Relaxed structures: P-6m2 LiPd(10-10) on I4/mmm TiAl3(001)

6 cells of LiPd(10-10) on 5 of TiAl3(001), with [1-210] along [120]; the film is strained by +3.4% and +3.0% in the plane and −1.9% along its normal. The learned potential PET-MAD placed the film on the substrate, for up to three pairs of terminations. DFT then relaxed up to 6 Å on each side of the interface, with the rest of the substrate held and the rest of the film rigid, and the same atoms of each slab alone.

The interface (45 Al, 30 Li, 30 Pd and 15 Ti atoms), relaxed in r2SCAN+rVV10:
120
Lattice="3.8156 7.6313 0 -7.6313 3.8156 0 0 0 35.84" pbc="T T F"
Al -3.818 3.811 6.635
Al -0.002 3.811 6.635
Al -3.818 7.626 6.635
Al -0.002 7.627 6.635
Al 3.814 7.626 6.635
Ti -1.91 1.902 6.74
Ti -5.726 5.718 6.74
Ti -1.91 5.718 6.74
Ti 1.906 5.718 6.74
Ti -1.91 9.534 6.74
Al -3.817 1.909 8.785
Al -0.001 1.909 8.785
Al -5.727 3.814 8.785
Al -1.912 3.814 8.785
Al 1.904 3.814 8.785
Al -3.817 5.724 8.785
Al -0.001 5.724 8.785
Al -1.912 7.63 8.785
Al 1.904 7.63 8.785
Al -3.817 9.54 8.785
Al -1.909 1.908 10.923
Al -5.725 5.723 10.923
Al -1.909 5.723 10.923
Al 1.906 5.723 10.923
Al -1.909 9.539 10.923
Ti 0 0 10.987
Ti -3.816 3.816 10.987
Ti 0 3.816 10.987
Ti -3.816 7.631 10.987
Ti 0 7.631 10.987
Al 0 1.901 13.093
Al -5.728 3.813 13.104
Al -1.911 3.816 13.086
Al 1.908 3.819 13.102
Al -3.821 5.731 13.092
Al 0.001 5.726 13.09
Al -1.914 7.638 13.095
Al 1.909 7.626 13.096
Al -3.818 9.54 13.112
Al -0.007 9.538 13.091
Ti -1.928 1.895 15.213
Al -3.822 3.833 15.184
Al -0.005 3.803 15.18
Ti -1.897 5.739 15.213
Al -3.812 7.64 15.244
Al -0.004 7.632 15.178
Ti -5.729 5.724 15.252
Ti 1.912 5.707 15.258
Al 3.807 7.625 15.253
Ti -1.918 9.557 15.264
Al -3.773 1.989 17.239
Al -1.917 3.822 17.222
Al -0.044 5.643 17.241
Al -0.057 1.913 17.279
Al -3.775 5.732 17.279
Al -5.711 7.553 17.342
Al -1.829 7.636 17.274
Al 1.818 7.616 17.271
Al -5.743 3.91 17.378
Al -3.814 9.539 17.453
Pd -1.693 9.573 18.948
Pd -0.292 0.193 19.041
Pd -0.214 3.645 19.032
Pd -3.626 4.015 19.042
Pd 1.712 5.655 18.954
Pd -3.55 7.446 19.057
Li -2.121 1.988 19.499
Li -1.705 5.677 19.471
Li 0.024 7.626 19.61
Li -5.651 6.724 19.939
Li -5.849 4.378 20.104
Li -3.797 9.541 20.264
Pd -0.374 1.612 21.37
Pd -3.399 5.908 21.351
Pd 1.974 6.765 21.442
Pd -1.931 8.403 21.425
Pd -4.364 3.214 21.499
Pd 0.662 4.282 21.475
Li -1.86 3.783 21.737
Li -0.679 6.312 22.102
Li 0.748 8.832 22.128
Li -4.499 8.149 22.15
Li -3.078 10.787 22.237
Li -5.693 5.685 22.342
Pd 0.036 2.867 23.758
Pd -3.785 4.66 23.757
Pd 1.326 5.427 23.803
Pd -2.565 7.205 23.75
Pd 2.627 7.948 23.764
Pd -1.261 9.719 23.81
Li -2.513 2.488 24.517
Li -6.329 4.396 24.517
Li -1.241 5.032 24.517
Li -5.057 6.939 24.517
Li 0.03 7.575 24.517
Li -3.785 9.483 24.517
Pd -0.601 1.536 26.122
Pd -4.416 3.444 26.122
Pd 0.671 4.08 26.122
Pd -3.144 5.988 26.122
Pd 1.943 6.624 26.122
Pd -1.873 8.531 26.122
Li -1.87 3.766 26.872
Li -5.686 5.674 26.872
Li -0.599 6.31 26.872
Li -4.414 8.218 26.872
Li 0.673 8.854 26.872
Li -3.142 10.762 26.872
Pd 0.036 2.809 28.428
Pd -3.78 4.717 28.428
Pd 1.308 5.353 28.428
Pd -2.508 7.261 28.428
Pd 2.58 7.897 28.428
Pd -1.236 9.804 28.428
Li -2.512 2.493 29.283
Li -6.328 4.401 29.283
Li -1.24 5.036 29.283
Li -5.056 6.944 29.283
Li 0.032 7.58 29.283
Li -3.784 9.488 29.283

The strained slab of P-6m2 LiPd(10-10) alone (30 Li and 30 Pd atoms), relaxed in r2SCAN+rVV10:
60
Lattice="3.8156 7.6313 0 -7.6313 3.8156 0 0 0 23.04" pbc="T T F"
Li 0.048 1.213 6.342
Li -3.767 3.119 6.347
Li -2.496 5.664 6.339
Li 2.59 6.3 6.329
Li -1.224 8.208 6.338
Li 1.321 3.755 6.353
Pd -1.215 3.434 6.777
Pd -5.03 5.34 6.777
Pd 0.057 5.977 6.777
Pd -3.758 7.886 6.777
Pd 1.329 8.52 6.777
Pd -2.487 10.429 6.777
Pd -1.004 1.739 8.84
Pd -4.82 3.646 8.841
Pd 0.267 4.282 8.841
Pd -3.548 6.19 8.84
Pd 1.54 6.825 8.839
Pd -2.275 8.734 8.84
Li -2.262 3.956 9.082
Li -6.076 5.864 9.084
Li -0.989 6.5 9.082
Li -4.803 8.408 9.084
Li 0.284 9.042 9.085
Li -3.533 10.951 9.081
Pd 0.011 2.821 11.078
Pd -3.805 4.729 11.078
Pd 1.283 5.365 11.078
Pd -2.533 7.273 11.078
Pd 2.554 7.909 11.078
Pd -1.261 9.816 11.078
Li -2.52 2.494 11.749
Li -6.335 4.402 11.749
Li -1.248 5.038 11.749
Li -5.063 6.946 11.749
Li 0.024 7.581 11.749
Li -3.792 9.489 11.749
Pd -0.607 1.542 13.355
Pd -4.423 3.45 13.355
Pd 0.665 4.086 13.355
Pd -3.151 5.994 13.355
Pd 1.937 6.63 13.355
Pd -1.879 8.538 13.355
Li -1.877 3.772 14.105
Li -5.692 5.68 14.105
Li -0.605 6.316 14.105
Li -4.42 8.224 14.105
Li 0.667 8.86 14.105
Li -3.149 10.768 14.105
Pd 0.03 2.815 15.66
Pd -3.786 4.723 15.66
Pd 1.302 5.359 15.66
Pd -2.514 7.267 15.66
Pd 2.573 7.903 15.66
Pd -1.242 9.811 15.66
Li -2.518 2.499 16.516
Li -6.334 4.407 16.516
Li -1.246 5.043 16.516
Li -5.062 6.95 16.516
Li 0.025 7.586 16.516
Li -3.79 9.494 16.516

The interface (45 Al, 30 Li, 30 Pd and 15 Ti atoms), relaxed in r2SCAN+rVV10:
120
Lattice="3.8156 7.6313 0 -7.6313 3.8156 0 0 0 35.84" pbc="T T F"
Al -3.816 1.908 6.587
Al 0 1.908 6.587
Al -5.726 3.818 6.587
Al -1.91 3.818 6.587
Al 1.906 3.818 6.587
Al -3.816 5.724 6.587
Al 0 5.724 6.587
Al -1.91 7.633 6.587
Al 1.906 7.633 6.587
Al -3.816 9.539 6.587
Ti -7.63 3.814 8.627
Ti -3.815 3.814 8.627
Ti 0.001 3.814 8.627
Ti -3.815 7.63 8.627
Ti 0.001 7.63 8.627
Al -1.908 1.907 8.685
Al -5.724 5.723 8.685
Al -1.908 5.723 8.685
Al 1.907 5.723 8.685
Al -1.908 9.539 8.685
Al -3.816 1.907 10.773
Al 0 1.907 10.773
Al -5.724 3.816 10.772
Al -1.909 3.816 10.772
Al 1.907 3.816 10.772
Al -3.816 5.723 10.773
Al 0 5.723 10.773
Al -1.909 7.632 10.772
Al 1.907 7.632 10.772
Al -3.816 9.538 10.773
Ti -1.902 1.907 12.886
Al -7.626 3.813 12.922
Al -3.813 3.813 12.922
Al 0.003 3.811 12.904
Ti -5.717 5.72 12.884
Ti -1.906 5.723 12.877
Ti 1.912 5.721 12.876
Al -3.812 7.631 12.912
Al 0.008 7.634 12.905
Ti -1.905 9.539 12.885
Al -3.801 1.919 15.037
Al 0.006 1.894 15.037
Al -5.712 3.805 15.022
Al -1.893 3.806 15.022
Al 1.9 3.8 15.021
Al -3.818 5.748 15.024
Al 0.014 5.721 14.979
Al 1.91 7.632 15.024
Al -1.889 7.657 15.009
Al -3.807 9.509 15.03
Al -1.831 5.806 16.997
Ti -3.775 3.915 17.15
Al 1.85 5.645 17.091
Ti 0.055 7.645 17.133
Ti -3.817 11.326 17.136
Ti -0.042 3.808 17.159
Al -5.787 5.72 17.181
Ti -3.805 7.623 17.233
Al -1.835 9.527 17.239
Al -1.87 1.89 17.29
Pd 0.023 1.271 19.139
Pd -3.57 2.485 19.142
Pd 1.572 3.577 19.126
Pd -1.403 7.842 19.149
Pd -2.635 5.314 19.19
Pd -4.583 9.735 19.18
Li 0.107 5.7 19.606
Li 1.51 7.982 19.728
Li -1.206 3.292 19.838
Li -5.051 5.021 19.759
Li -2.256 10.27 19.811
Li -3.695 7.495 20.077
Pd 0.852 2.24 21.528
Pd -3.078 4.017 21.507
Pd 2.068 4.782 21.529
Pd -1.736 6.554 21.537
Pd 3.406 7.322 21.486
Pd -0.509 9.09 21.524
Li -1.745 1.84 22.104
Li -5.551 3.763 22.239
Li -0.463 4.397 22.18
Li -4.284 6.264 22.242
Li 0.808 6.938 22.186
Li -3.01 8.879 22.176
Pd 0.182 0.92 23.84
Pd -3.656 2.776 23.848
Pd -2.386 5.314 23.849
Pd 2.74 6.017 23.84
Pd 1.455 3.469 23.859
Pd -1.105 7.866 23.859
Li -1.098 3.119 24.577
Li -4.914 5.026 24.577
Li 0.174 5.662 24.577
Li -3.642 7.57 24.577
Li 1.446 8.206 24.577
Li -2.37 10.114 24.577
Pd 0.814 2.167 26.182
Pd -3.001 4.075 26.182
Pd 2.086 4.711 26.182
Pd -1.729 6.618 26.182
Pd 3.358 7.254 26.182
Pd -0.458 9.162 26.182
Li -1.727 1.853 26.932
Li -5.543 3.761 26.932
Li -0.455 4.397 26.932
Li -4.271 6.305 26.932
Li 0.816 6.941 26.932
Li -2.999 8.849 26.932
Pd 0.179 0.896 28.488
Pd -3.637 2.804 28.488
Pd 1.451 3.44 28.488
Pd -2.365 5.348 28.488
Pd 2.723 5.984 28.488
Pd -1.093 7.891 28.488
Li -1.097 3.123 29.344
Li -4.913 5.031 29.344
Li 0.175 5.667 29.344
Li -3.641 7.575 29.344
Li 1.447 8.211 29.344
Li -2.369 10.119 29.344
